Relaxed structures: Fm-3m Ag(111) on C2/c GdNbO4(22-1)

14 cells of Ag(111) on 2 of GdNbO4(22-1), with [21-3] along [102]; the film is strained by +0.8% and −1.8% in the plane and +0.5% along its normal. The learned potential PET-MAD placed the film on the substrate, for up to three pairs of terminations. DFT then relaxed up to 6 Å on each side of the interface, with the rest of the substrate held and the rest of the film rigid, and the same atoms of each slab alone.

The interface (Ag70Gd28Nb28O112), relaxed in r2SCAN+rVV10:
238
Lattice="-0.1828 7.6376 0 -13.0988 0 0 0 0 46.08" pbc="T T F"
O -9.09 3.936 6.964
O -2.541 3.936 6.964
O -10.662 6.435 7.99
O -4.112 6.435 7.99
O -12.957 4.342 8.055
O -6.408 4.342 8.055
O -13.055 0.102 8.207
O -6.506 0.102 8.207
Nb -8.753 4.041 8.648
Nb -2.204 4.041 8.648
Nb -12.342 6.059 8.61
Nb -5.793 6.059 8.61
Gd -8.766 0.118 8.824
Gd -2.217 0.118 8.824
Gd -12.243 2.279 8.84
Gd -5.694 2.279 8.84
O -7.957 2.295 9.102
O -1.408 2.295 9.102
O -10.478 3.638 9.387
O -3.929 3.638 9.387
O -8.199 5.814 9.374
O -1.65 5.814 9.374
O -10.744 0.738 9.893
O -4.195 0.738 9.893
O -12.179 5.771 10.447
O -5.63 5.771 10.447
O -8.275 0.483 11.001
O -1.726 0.483 11.001
O -12.552 2.625 10.956
O -6.002 2.625 10.956
O -8.522 3.975 11.323
O -1.973 3.975 11.323
Nb -7.745 2.271 11.553
Nb -1.195 2.271 11.553
Gd -10.864 4.182 11.609
Gd -4.315 4.182 11.609
Nb -10.607 0.352 11.733
Nb -4.058 0.352 11.733
Gd -7.573 6.049 11.689
Gd -1.024 6.049 11.689
O -9.972 6.286 12.076
O -3.422 6.286 12.076
O -10.02 2.086 12.312
O -3.47 2.086 12.312
O -12.324 0.06 12.352
O -5.775 0.06 12.352
O -12.787 4.548 12.899
O -6.237 4.548 12.899
O -7.508 1.981 13.347
O -0.958 1.981 13.347
O -10.285 4.435 13.945
O -3.736 4.435 13.945
O -7.98 6.495 13.914
O -1.431 6.495 13.914
O -10.33 0.254 14.171
O -3.781 0.254 14.171
Nb -9.709 6.18 14.502
Nb -3.159 6.18 14.502
Gd -12.711 0.455 14.589
Gd -6.162 0.455 14.589
Gd -9.41 2.366 14.636
Gd -2.861 2.366 14.636
Nb -12.596 4.279 14.723
Nb -6.046 4.279 14.723
O -11.791 2.567 15.053
O -5.242 2.567 15.053
O -7.775 3.963 15.311
O -1.225 3.963 15.311
O -12.019 6.023 15.28
O -5.47 6.023 15.28
O -8.065 0.84 15.878
O -1.515 0.84 15.878
O -9.518 5.91 16.326
O -2.968 5.91 16.326
O -12.112 0.727 16.924
O -5.563 0.727 16.924
O -9.807 2.788 16.892
O -3.258 2.788 16.892
O -12.34 4.184 17.15
O -5.791 4.184 17.15
Nb -11.536 2.472 17.481
Nb -4.986 2.472 17.481
Gd -8.172 4.385 17.568
Gd -1.623 4.385 17.568
Gd -11.42 6.296 17.614
Gd -4.871 6.296 17.614
Nb -7.873 0.571 17.701
Nb -1.324 0.571 17.701
O -7.252 6.497 18.032
O -0.702 6.497 18.032
O -9.602 0.255 18.29
O -3.053 0.255 18.29
O -7.297 2.316 18.258
O -0.748 2.316 18.258
O -10.074 4.77 18.856
O -3.525 4.77 18.856
O -11.345 2.202 19.304
O -4.795 2.202 19.304
O -7.573 4.657 19.902
O -1.023 4.657 19.902
O -11.817 6.717 19.871
O -5.268 6.717 19.871
O -7.618 0.476 20.129
O -1.069 0.476 20.129
Gd -9.999 0.677 20.546
Gd -3.45 0.677 20.546
Nb -6.996 6.402 20.46
Nb -0.447 6.402 20.46
Gd -6.698 2.588 20.593
Gd -0.148 2.588 20.593
Nb -9.883 4.5 20.68
Nb -3.334 4.5 20.68
O -9.079 2.789 21.011
O -2.529 2.789 21.011
O -9.307 6.245 21.237
O -2.757 6.245 21.237
O -11.612 4.185 21.268
O -5.062 4.185 21.268
O -11.901 1.062 21.835
O -5.352 1.062 21.835
O -6.805 6.132 22.283
O -0.256 6.132 22.283
O -9.4 0.965 22.898
O -2.847 0.977 22.901
O -7.09 2.961 22.877
O -0.537 2.951 22.865
O -9.623 4.382 23.111
O -3.078 4.392 23.101
Nb -8.813 2.687 23.502
Nb -2.261 2.7 23.497
Gd -12.012 4.595 23.506
Gd -5.463 4.61 23.511
Gd -8.725 6.515 23.592
Gd -2.167 6.522 23.564
Nb -11.693 0.798 23.651
Nb -5.156 0.806 23.656
O -4.548 6.729 23.946
O -11.09 6.722 23.968
O -11.121 2.528 24.239
O -4.569 2.553 24.22
O -6.887 0.459 24.268
O -0.315 0.459 24.275
O -0.888 4.9 24.709
O -7.421 4.934 24.751
O -8.675 2.344 25.343
O -2.115 2.364 25.344
O -11.344 4.817 25.761
O -4.828 4.862 25.816
O -2.56 7.046 25.788
O -9.127 7.016 25.88
O -4.916 0.739 26.052
O -11.451 0.716 26.15
Nb -10.887 6.576 26.426
Nb -4.296 6.648 26.401
Gd -7.198 0.805 26.495
Gd -0.642 0.801 26.494
Gd -4.069 2.898 26.527
Nb -0.732 4.618 26.54
Gd -10.61 2.879 26.558
Nb -7.213 4.646 26.577
O -12.928 2.969 26.903
O -6.354 2.967 26.89
O -13.15 6.314 27.038
O -6.556 6.354 27.138
O -2.414 4.394 27.207
O -8.875 4.326 27.256
O -3.955 6.819 28.14
O -10.673 6.364 28.187
Ag -12.937 2.402 29.642
Ag -10.115 1.862 29.712
Ag -2.647 2.885 29.68
Ag -5.5 3.456 29.73
Ag -8.319 4.022 29.734
Ag -6.473 6.207 29.741
Ag -1.663 0.246 29.759
Ag -4.527 0.83 29.758
Ag -7.322 1.327 29.757
Ag -11.138 4.531 29.795
Ag -0.825 5.122 29.848
Ag -12.188 7.379 29.798
Ag -3.625 5.512 29.904
Ag -9.213 6.815 29.866
Ag -10.355 0.211 32.135
Ag -0.076 0.756 32.123
Ag -2.896 1.28 32.129
Ag -5.718 1.827 32.133
Ag -8.537 2.393 32.135
Ag -11.36 2.928 32.106
Ag -1.075 3.464 32.114
Ag -3.89 3.99 32.146
Ag -6.712 4.566 32.08
Ag -9.528 5.11 32.118
Ag -12.336 5.665 32.131
Ag -2.073 6.213 32.141
Ag -4.896 6.753 32.109
Ag -7.698 7.293 32.13
Ag -5.951 0.183 34.477
Ag -8.771 0.728 34.477
Ag -11.591 1.274 34.477
Ag -1.312 1.819 34.477
Ag -4.132 2.365 34.477
Ag -6.952 2.91 34.477
Ag -9.772 3.456 34.477
Ag -12.592 4.002 34.477
Ag -2.313 4.547 34.477
Ag -5.133 5.093 34.477
Ag -7.953 5.638 34.477
Ag -10.773 6.184 34.477
Ag -0.494 6.729 34.477
Ag -3.314 7.275 34.477
Ag -1.558 0.181 36.831
Ag -4.378 0.726 36.831
Ag -7.198 1.272 36.831
Ag -10.018 1.817 36.831
Ag -12.838 2.363 36.831
Ag -2.559 2.908 36.831
Ag -5.379 3.454 36.831
Ag -8.199 4 36.831
Ag -11.019 4.545 36.831
Ag -0.74 5.091 36.831
Ag -3.56 5.636 36.831
Ag -6.38 6.182 36.831
Ag -9.2 6.727 36.831
Ag -12.02 7.273 36.831
Ag -10.268 0.176 39.206
Ag -13.088 0.722 39.206
Ag -2.809 1.268 39.206
Ag -5.629 1.813 39.206
Ag -8.449 2.359 39.206
Ag -11.269 2.904 39.206
Ag -0.99 3.45 39.206
Ag -3.81 3.995 39.206
Ag -6.63 4.541 39.206
Ag -9.45 5.086 39.206
Ag -12.27 5.632 39.206
Ag -1.991 6.178 39.206
Ag -4.811 6.723 39.206
Ag -7.631 7.269 39.206

The strained slab of Fm-3m Ag(111) alone (Ag70), relaxed in r2SCAN+rVV10:
70
Lattice="-0.1828 7.6376 0 -13.0988 0 0 0 0 23.04" pbc="T T F"
Ag -1.669 0.2 6.791
Ag -4.488 0.745 6.791
Ag -7.308 1.291 6.791
Ag -10.127 1.837 6.791
Ag -12.948 2.381 6.791
Ag -2.668 2.927 6.791
Ag -5.488 3.472 6.79
Ag -8.307 4.019 6.791
Ag -11.129 4.564 6.791
Ag -0.85 5.11 6.791
Ag -3.67 5.655 6.792
Ag -6.489 6.2 6.791
Ag -9.31 6.746 6.791
Ag -12.129 7.292 6.791
Ag -10.371 0.196 9.164
Ag -0.093 0.742 9.164
Ag -2.913 1.288 9.164
Ag -5.734 1.833 9.164
Ag -8.553 2.378 9.164
Ag -11.373 2.924 9.164
Ag -1.094 3.47 9.164
Ag -3.913 4.015 9.163
Ag -6.733 4.56 9.164
Ag -9.553 5.105 9.165
Ag -12.373 5.651 9.165
Ag -2.094 6.197 9.165
Ag -4.915 6.743 9.165
Ag -7.734 7.288 9.164
Ag -5.97 0.194 11.52
Ag -8.79 0.74 11.52
Ag -11.61 1.285 11.52
Ag -1.331 1.831 11.52
Ag -4.151 2.376 11.52
Ag -6.971 2.922 11.52
Ag -9.791 3.467 11.52
Ag -12.611 4.013 11.52
Ag -2.332 4.559 11.52
Ag -5.152 5.104 11.52
Ag -7.972 5.65 11.52
Ag -10.792 6.195 11.52
Ag -0.513 6.741 11.52
Ag -3.333 7.286 11.52
Ag -1.578 0.192 13.874
Ag -4.398 0.738 13.874
Ag -7.218 1.283 13.874
Ag -10.038 1.829 13.874
Ag -12.858 2.374 13.874
Ag -2.579 2.92 13.874
Ag -5.399 3.465 13.874
Ag -8.219 4.011 13.874
Ag -11.039 4.557 13.874
Ag -0.76 5.102 13.874
Ag -3.58 5.648 13.874
Ag -6.4 6.193 13.874
Ag -9.22 6.739 13.874
Ag -12.04 7.284 13.874
Ag -10.288 0.188 16.25
Ag -13.108 0.734 16.25
Ag -2.829 1.279 16.25
Ag -5.649 1.825 16.25
Ag -8.469 2.37 16.25
Ag -11.289 2.916 16.25
Ag -1.01 3.461 16.25
Ag -3.83 4.007 16.25
Ag -6.65 4.552 16.25
Ag -9.47 5.098 16.25
Ag -12.29 5.643 16.25
Ag -2.011 6.189 16.25
Ag -4.831 6.734 16.25
Ag -7.651 7.28 16.25
